Relaxed surfaces of Hf2MgLuN4 (Imma)

Miller indices refer to the conventional cell with roughly a = 6.5 Å, b = 6.4 Å, c = 9.1 Å. A slab's termination, or an adsorbate's site, needn't be the most stable one. Unless it was free, the lattice is the bulk crystal's, which may come from another functional.

A (110) slab (12 Hf, 6 Lu, 6 Mg and 24 N atoms), relaxed in r2SCAN:
48
Lattice="6.4361 0 0 0.0051 6.4361 0 0 0 26.7114" pbc="T T F"
N 6.431 3.308 7.645
Lu 4.833 1.595 7.651
N 3.215 3.297 7.742
N 3.214 6.354 7.703
N 6.436 6.35 7.678
Mg 1.575 1.578 7.772
Hf 1.586 4.842 7.787
Hf 4.844 4.837 7.805
N 4.77 1.579 9.914
N 1.645 4.835 9.862
N 4.774 4.829 9.884
Hf 3.206 0.024 9.986
Mg 6.421 0.002 9.971
N 1.661 1.582 9.986
Hf 3.207 3.181 9.97
Lu 6.431 3.173 9.99
N 3.233 0.015 12.163
N 6.411 0.038 12.234
Hf 1.599 1.595 12.246
Hf 4.826 1.594 12.242
N 3.226 3.154 12.181
Lu 1.594 4.813 12.236
Mg 4.817 4.811 12.239
N 6.405 3.172 12.261
N 1.545 1.607 14.477
N 4.847 1.615 14.45
Mg 3.21 3.205 14.472
Hf 6.427 3.193 14.47
N 1.57 4.785 14.548
N 4.867 4.795 14.53
Lu 3.209 6.427 14.475
Hf 6.428 6.42 14.465
Mg 1.581 1.597 16.741
Lu 4.846 1.589 16.721
Hf 1.562 4.812 16.726
Hf 4.84 4.814 16.741
N 6.441 6.358 16.726
N 0.006 3.249 16.797
N 3.191 3.248 16.827
N 3.187 6.377 16.849
Mg 0.003 0.008 18.939
Hf 3.183 3.177 18.906
Hf 3.181 6.435 18.924
N 1.669 1.587 19.034
N 1.668 4.809 19.008
N 4.725 4.806 18.97
N 4.711 1.59 19.066
Lu 6.425 3.186 19.061

A (001) slab (12 Hf, 6 Lu, 6 Mg and 24 N atoms), relaxed in r2SCAN with the first 16 atoms held:
48
Lattice="6.4308 0 0 0 6.4465 0 0 0 26.6887" pbc="T T F"
Lu 1.608 1.612 12.195
Lu 4.823 1.612 12.195
N 0 3.287 12.222
N 3.215 3.287 12.169
Hf 1.608 4.835 12.195
Hf 4.823 4.835 12.195
N 0 6.383 12.222
N 3.215 6.383 12.169
N 1.557 4.835 14.421
N 4.873 4.835 14.421
Hf 0 0 14.47
Mg 3.215 0 14.47
N 1.557 1.612 14.52
N 4.873 1.612 14.52
Hf 0 3.223 14.47
Mg 3.215 3.223 14.47
N 0 0.083 7.643
N 0 3.141 7.643
N 3.215 0.076 7.687
N 3.215 3.147 7.687
Lu 1.592 4.835 7.684
Lu 4.839 4.835 7.684
Hf 1.581 1.612 7.802
Hf 4.849 1.612 7.802
N 1.636 1.612 9.858
N 4.795 1.612 9.858
N 1.642 4.835 9.924
N 4.789 4.835 9.924
Hf 3.215 3.248 9.955
Mg 0 3.251 9.951
Mg 0 6.419 9.951
Hf 3.215 6.421 9.955
N 0 0.066 16.722
Hf 1.581 1.612 16.745
Hf 4.849 1.612 16.745
N 0 3.157 16.722
Lu 1.59 4.835 16.727
Lu 4.841 4.835 16.727
N 3.215 0.057 16.832
N 3.215 3.166 16.832
N 1.69 1.612 18.961
N 4.741 1.612 18.961
Mg 0 3.232 18.985
Hf 3.215 3.235 18.951
N 1.706 4.835 19.036
N 4.725 4.835 19.036
Mg 0 6.438 18.985
Hf 3.215 6.435 18.951
